Relaxed point defects in Ba2Y2O5 (C2/m)

Each is one defect in a periodic cell, named by the atoms that it adds and removes. Nearby atoms may have rearranged, and its site needn't be the most stable one. Unless it was free, the lattice is the bulk crystal's, which may come from another functional.

As in place of one O atom (AsBa16O39Y16, charge +1), loosely relaxed in r2SCAN:
72
Lattice="3.9297 -8.5982 -5.8923 -3.9297 -8.5982 5.8923 -12.3456 0 0.0025" pbc="T T T"
Ba -3.939 -8.587 -5.701
O -4.671 -10.825 -4.304
O -4.677 -6.346 -4.301
O 1.219 -8.589 -3.964
Y -7.788 -8.589 -3.868
O -7.675 -10.807 -3.822
O -7.693 -6.379 -3.806
O -2.057 -8.59 -3.578
Y -2.542 -10.82 -3.456
Y -2.545 -6.361 -3.455
Y 0.175 -12.847 -2.43
Y -5.821 -10.847 -2.434
As -9.984 -8.638 -2.41
Y -5.823 -6.333 -2.429
Y 0.169 -4.33 -2.428
O -6.249 -8.59 -2.338
O -6.576 -12.931 -2.212
O -0.629 -10.782 -2.151
Y -0.291 -8.591 -2.221
O -0.624 -6.399 -2.157
O -6.577 -4.246 -2.215
O -9.849 -12.768 -1.61
O -3.699 -10.848 -1.589
O -3.7 -6.339 -1.587
O -9.847 -4.428 -1.61
Ba -10.507 -14.907 -0.322
Ba -10.504 -2.275 -0.327
Ba -4.46 -8.591 -0.173
Ba -4.469 -12.97 -0.11
Ba -10.753 -6.396 -0.052
Ba -4.465 -4.207 -0.111
O -6.148 -15.056 0.012
O -0.021 -12.895 0.005
Ba -10.76 -10.801 -0.033
O -6.181 -10.696 -0.006
O -0.086 -8.591 0.048
O -6.183 -6.485 -0.007
O -0.018 -4.288 -0.001
O -6.148 -2.121 0.007
Ba -7.828 -12.785 0.142
Ba -7.846 -8.59 0.059
Ba -7.828 -4.391 0.147
Ba -1.618 -15.075 0.211
Ba -1.616 -2.097 0.214
Ba -1.797 -10.819 0.271
Ba -1.794 -6.356 0.27
O -8.658 -10.652 1.637
O -2.474 -8.584 1.646
O -8.658 -6.518 1.635
O -2.48 -12.982 1.664
O -2.477 -4.187 1.661
O -5.759 -12.847 2.237
O -5.74 -8.589 2.225
O -5.755 -4.334 2.231
O -11.997 -10.764 2.345
O -11.985 -6.412 2.332
Y -12.532 -12.946 2.468
Y -6.407 -10.7 2.466
Y -12.609 -8.586 2.477
Y -6.407 -6.476 2.465
Y -12.528 -4.23 2.466
Y -9.868 -10.697 3.499
Y -3.708 -8.587 3.45
Y -9.869 -6.479 3.496
O -4.339 -10.751 3.645
O -4.34 -6.423 3.645
O -10.563 -8.587 3.685
O -7.593 -10.676 4.324
O -13.821 -8.59 4.3
O -7.594 -6.506 4.324
O -3.923 -8.585 5.81
Ba -8.41 -8.589 5.858

As in place of one O atom (AsBa16O39Y16, charge +3), relaxed in r2SCAN:
72
Lattice="3.9297 -8.5982 -5.8923 -3.9297 -8.5982 5.8923 -12.3456 0 0.0025" pbc="T T T"
O 1.437 -8.595 -4.246
O -4.798 -10.118 -4.073
O -4.801 -7.078 -4.074
As -5.848 -8.599 -3.798
O -1.759 -8.599 -3.566
O -7.89 -10.667 -3.464
Y -8.823 -8.599 -3.53
O -7.89 -6.532 -3.459
Y -2.406 -10.703 -3.392
Y -2.405 -6.495 -3.391
Y 0.24 -12.911 -2.409
Y 0.223 -8.598 -2.366
Y 0.241 -4.285 -2.41
O -6.601 -12.98 -2.202
Y -5.937 -10.984 -2.216
O -0.438 -10.764 -2.224
O -0.436 -6.431 -2.226
Y -5.936 -6.213 -2.215
O -6.6 -4.215 -2.203
O -9.853 -12.943 -1.583
O -3.733 -10.917 -1.618
O -9.85 -8.603 -1.608
O -3.732 -6.289 -1.617
O -9.854 -4.262 -1.583
Ba -10.68 -15.131 -0.182
Ba -4.457 -8.6 -0.156
Ba -10.68 -2.067 -0.18
Ba -10.671 -10.789 -0.147
O -6.268 -10.711 -0.079
O -6.267 -6.486 -0.078
Ba -10.671 -6.411 -0.146
O -12.334 -12.962 0.039
Ba -4.457 -13.016 -0.042
O -0.008 -8.598 -0.011
O -12.334 -4.236 0.038
Ba -4.457 -4.182 -0.041
O -6.24 -15.069 0.089
Ba -1.693 -15.039 0.084
Ba -1.692 -2.157 0.085
O -6.239 -2.129 0.092
Ba -7.883 -12.955 0.161
Ba -1.714 -10.798 0.161
Ba -1.713 -6.395 0.16
Ba -7.883 -4.24 0.16
Ba -7.981 -8.597 0.259
O -2.515 -8.593 1.529
O -8.623 -10.827 1.599
O -8.624 -6.363 1.6
O -2.454 -12.935 1.659
O -2.455 -4.251 1.661
O -11.938 -10.768 2.244
O -5.776 -8.599 2.179
O -11.939 -6.431 2.246
O -5.775 -12.906 2.252
Y -12.599 -8.599 2.324
O -5.773 -4.292 2.252
Y -12.595 -12.91 2.45
Y -6.406 -10.761 2.452
Y -6.406 -6.437 2.452
Y -12.595 -4.288 2.451
Y -9.836 -10.727 3.39
O -10.426 -8.598 3.44
Y -3.726 -8.598 3.389
Y -9.837 -6.47 3.391
O -4.36 -10.75 3.606
O -4.36 -6.445 3.606
O -13.843 -8.603 4.175
O -7.653 -10.722 4.273
O -7.653 -6.482 4.273
Ba -11.658 -8.599 5.7
Ba -8.364 -8.6 5.804
O -4.078 -8.597 5.797

As in place of one O atom (AsBa16O39Y16, charge +2, atomic moments summing to 0.6 μB), loosely relaxed in r2SCAN:
72
Lattice="3.9297 -8.5982 -5.8923 -3.9297 -8.5982 5.8923 -12.3456 0 0.0025" pbc="T T T"
Ba -3.936 -8.589 -5.712
O -4.715 -10.793 -4.291
O -4.716 -6.379 -4.29
Y -7.621 -8.59 -3.97
O 1.203 -8.586 -3.942
O -7.759 -10.77 -3.761
O -7.765 -6.413 -3.756
O -2.066 -8.59 -3.554
Y -2.561 -10.816 -3.457
Y -2.562 -6.363 -3.456
As -9.95 -8.611 -2.572
Y 0.175 -12.838 -2.44
Y -5.831 -10.852 -2.392
Y -5.832 -6.328 -2.391
Y 0.173 -4.341 -2.441
O -6.253 -8.59 -2.285
O -6.586 -12.932 -2.214
O -0.61 -10.769 -2.158
Y -0.329 -8.59 -2.201
O -0.609 -6.41 -2.158
O -6.586 -4.247 -2.214
O -9.85 -12.728 -1.609
O -3.705 -10.856 -1.583
O -3.705 -6.332 -1.582
O -9.85 -4.462 -1.609
Ba -10.497 -14.874 -0.336
Ba -10.495 -2.309 -0.338
Ba -4.442 -8.591 -0.17
Ba -4.469 -12.987 -0.1
Ba -4.468 -4.195 -0.102
O -6.157 -15.06 0.019
O -12.343 -12.889 0.016
Ba -10.761 -10.776 -0.023
O -6.187 -10.704 0.004
O -0.051 -8.591 0.037
O -6.186 -6.476 0.005
Ba -10.759 -6.411 -0.029
O -12.341 -4.293 0.014
O -6.156 -2.119 0.017
Ba -7.837 -8.588 0.095
Ba -1.599 -15.062 0.17
Ba -7.826 -12.793 0.154
Ba -7.826 -4.385 0.155
Ba -1.598 -2.116 0.168
Ba -1.803 -10.832 0.28
Ba -1.803 -6.344 0.28
O -8.664 -10.659 1.628
O -2.451 -8.585 1.642
O -8.664 -6.512 1.627
O -2.47 -12.997 1.662
O -2.471 -4.174 1.662
O -5.761 -12.856 2.246
O -5.744 -8.59 2.213
O -5.76 -4.324 2.245
O -11.988 -10.763 2.33
O -11.985 -6.417 2.326
Y -12.534 -12.944 2.47
Y -6.404 -10.707 2.466
Y -12.606 -8.589 2.485
Y -6.403 -6.471 2.467
Y -12.533 -4.235 2.468
Y -3.703 -8.59 3.438
Y -9.866 -10.7 3.494
Y -9.866 -6.479 3.493
O -4.328 -10.759 3.634
O -4.327 -6.418 3.633
O -10.555 -8.589 3.685
O -7.599 -10.679 4.32
O -13.825 -8.592 4.312
O -7.598 -6.507 4.32
Ba -8.42 -8.59 5.833
O -3.933 -8.588 5.786

As in place of one O atom (AsBa16O39Y16, charge -1), loosely relaxed in r2SCAN:
72
Lattice="3.9297 -8.5982 -5.8923 -3.9297 -8.5982 5.8923 -12.3456 0 0.0025" pbc="T T T"
Ba -3.951 -8.598 -5.584
O 1.34 -8.604 -4.283
O -8.398 -10.827 -3.674
O -8.435 -6.38 -3.683
O -1.858 -8.601 -3.572
Y -2.417 -10.821 -3.465
Y -8.862 -8.601 -3.517
Y -2.41 -6.378 -3.468
As -6.13 -8.591 -3.054
Y 0.236 -12.961 -2.364
Y -5.66 -11.082 -2.385
Y 0.161 -8.601 -2.416
Y -5.637 -6.111 -2.371
Y 0.237 -4.238 -2.367
O -6.656 -13.023 -2.295
O -0.393 -10.786 -2.276
O -0.389 -6.413 -2.279
O -6.658 -4.181 -2.301
O -9.911 -13.008 -1.558
O -3.592 -10.936 -1.584
O -9.914 -8.607 -1.588
O -3.578 -6.262 -1.58
O -9.911 -4.198 -1.559
Ba -10.652 -10.741 -0.16
Ba -4.399 -8.602 -0.174
Ba -10.653 -6.46 -0.167
O -0.048 -8.601 -0.074
O -6.13 -15.067 0.047
Ba -4.443 -12.993 -0.03
O -0.049 -12.883 -0.01
O -6.065 -10.763 -0.032
Ba -7.764 -8.597 -0.018
O -6.061 -6.431 -0.03
O -0.049 -4.316 -0.011
Ba -4.441 -4.202 -0.016
O -6.133 -2.134 0.045
Ba -10.69 -15.1 0.086
Ba -1.731 -15.023 0.12
Ba -7.851 -12.806 0.062
Ba -1.667 -10.735 0.14
Ba -1.666 -6.463 0.143
Ba -7.849 -4.388 0.064
Ba -1.723 -2.174 0.121
Ba -10.686 -2.1 0.075
O -8.493 -14.633 1.641
O -8.634 -10.628 1.566
O -8.633 -6.56 1.56
O -8.501 -2.556 1.637
O -2.502 -12.809 1.657
O -2.451 -8.595 1.67
O -2.498 -4.378 1.66
O -11.924 -10.686 2.204
O -5.727 -8.6 2.186
O -11.918 -6.514 2.2
O -5.71 -12.846 2.259
O -5.715 -4.352 2.262
Y -6.399 -10.72 2.421
Y -6.398 -6.477 2.42
Y -12.672 -12.847 2.458
Y -12.628 -8.598 2.52
Y -12.668 -4.354 2.46
Y -9.87 -10.687 3.42
Y -9.866 -6.514 3.417
Y -3.704 -8.598 3.507
O -4.395 -10.718 3.668
O -10.577 -8.599 3.71
O -4.395 -6.479 3.668
O -7.67 -10.741 4.223
O -7.671 -6.473 4.218
O -13.822 -8.6 4.384
Ba -8.44 -8.602 5.764
O -4.087 -8.6 5.837

As in place of one O atom (AsBa16O39Y16, atomic moments summing to 0.7 μB), loosely relaxed in r2SCAN:
72
Lattice="3.9297 -8.5982 -5.8923 -3.9297 -8.5982 5.8923 -12.3456 0 0.0025" pbc="T T T"
Ba -3.903 -8.619 -5.693
O 1.363 -8.575 -4.259
O -4.64 -6.21 -4.246
O -1.873 -8.611 -3.563
O -8.303 -6.367 -3.603
Y -2.437 -10.833 -3.472
O -8.085 -10.735 -3.522
Y -8.873 -8.531 -3.521
Y -2.446 -6.411 -3.441
As -6.066 -8.618 -3.236
Y 0.247 -12.94 -2.39
Y -5.696 -11.129 -2.394
Y 0.15 -8.597 -2.395
Y -5.777 -6.131 -2.366
Y 0.23 -4.246 -2.367
O -0.406 -10.781 -2.272
O -6.621 -4.167 -2.298
O -6.649 -13.055 -2.243
O -0.426 -6.412 -2.246
O -9.888 -12.967 -1.576
O -3.617 -10.942 -1.591
O -9.913 -8.589 -1.595
O -3.659 -6.295 -1.586
O -9.913 -4.212 -1.576
Ba -10.662 -10.749 -0.153
Ba -4.405 -8.616 -0.191
Ba -10.667 -6.448 -0.151
O -6.101 -10.767 -0.065
O -0.048 -8.589 -0.05
O -6.131 -6.48 -0.101
Ba -4.43 -4.196 -0.055
Ba -10.687 -15.098 0.002
Ba -4.466 -13.001 -0.011
O -0.045 -12.887 -0.013
Ba -7.802 -8.629 0.001
O -0.024 -4.261 0.026
Ba -10.649 -2.098 0.001
O -6.127 -2.131 0.023
O -6.143 -15.082 0.059
Ba -1.712 -14.991 0.093
Ba -7.865 -12.863 0.112
Ba -1.68 -10.741 0.131
Ba -7.857 -4.397 0.06
Ba -1.693 -2.147 0.127
Ba -1.686 -6.429 0.159
O -8.624 -10.653 1.582
O -2.474 -8.582 1.633
O -8.629 -6.576 1.565
O -8.51 -2.601 1.643
O -2.501 -12.83 1.661
O -2.465 -4.3 1.655
O -11.92 -10.689 2.212
O -5.728 -8.598 2.166
O -11.94 -6.475 2.209
O -5.701 -4.36 2.225
O -5.751 -12.861 2.275
Y -6.402 -10.722 2.425
Y -6.404 -6.48 2.41
Y -12.668 -12.827 2.45
Y -12.626 -8.589 2.472
Y -12.615 -4.313 2.463
Y -9.855 -10.673 3.43
Y -9.85 -6.523 3.419
Y -3.707 -8.596 3.473
O -4.381 -6.469 3.644
O -4.392 -10.722 3.659
O -10.573 -8.592 3.676
O -7.632 -10.712 4.25
O -7.653 -6.471 4.227
O -13.831 -8.594 4.33
Ba -8.413 -8.59 5.791
O -4.087 -8.581 5.85
